Relaxed surfaces of PbSnS3 (Pnma)

Miller indices refer to the conventional cell with roughly a = 8.7 Å, b = 3.8 Å, c = 13.9 Å. A slab's termination, or an adsorbate's site, needn't be the most stable one. Unless it was free, the lattice is the bulk crystal's, which may come from another functional.

A (001) slab (4 Pb, 12 S and 4 Sn atoms), relaxed in r2SCAN+rVV10:
20
Lattice="3.8104 0 0 0 8.7826 0 0 0 27.4454" pbc="T T F"
S 0.953 6.975 7.198
Pb 2.858 8.772 7.956
S 2.858 4.159 8.671
Sn 0.953 5.791 9.372
S 0.953 1.414 10.144
S 2.858 7.328 10.273
Sn 2.858 2.961 10.934
S 0.953 4.595 11.661
Pb 0.953 8.774 12.649
S 2.858 1.925 13.204
S 2.858 6.316 14.241
Pb 0.953 4.383 14.796
S 0.953 0.204 15.785
Sn 2.858 7.353 16.511
S 2.858 2.937 17.173
S 0.953 5.805 17.301
Sn 0.953 1.4 18.073
S 2.858 8.55 18.774
Pb 2.858 4.381 19.489
S 0.953 2.584 20.247

A (102) slab (8 Pb, 24 S and 8 Sn atoms), relaxed in r2SCAN+rVV10 with the first 18 atoms held:
40
Lattice="3.8104 0 0 0 22.4997 0 0 0 23.801" pbc="T T F"
S 2.858 19.637 9.931
Pb 2.858 5.95 10.032
S 0.953 13.247 10.112
S 0.953 8.869 10.317
S 0.953 0.164 10.412
Sn 2.858 14.946 10.406
S 0.953 16.693 10.844
S 2.858 3.235 11.103
Pb 2.858 10.733 11.084
S 0.953 5.552 12.698
Pb 0.953 20.554 12.717
S 2.858 14.594 12.957
S 2.858 8.623 13.389
Sn 0.953 16.341 13.395
S 2.858 22.418 13.484
S 2.858 18.039 13.689
Pb 0.953 2.837 13.769
S 0.953 11.65 13.87
S 2.858 7.845 7.144
S 0.953 21.174 7.202
Pb 0.953 13.529 7.405
S 2.858 1.797 7.868
Sn 0.953 9.269 7.926
S 2.858 11.122 8.016
S 2.858 15.457 7.972
Pb 0.953 18.651 8.316
S 0.953 4.879 8.401
Sn 2.858 21.948 8.76
Sn 0.953 2.645 9.467
Sn 2.858 6.142 14.334
Sn 0.953 9.339 15.041
S 2.858 3.908 15.4
Pb 2.858 12.635 15.485
S 0.953 15.829 15.829
S 0.953 20.164 15.785
S 0.953 6.99 15.933
Sn 2.858 22.017 15.875
Pb 2.858 17.758 16.396
S 2.858 10.112 16.599
S 0.953 0.942 16.657
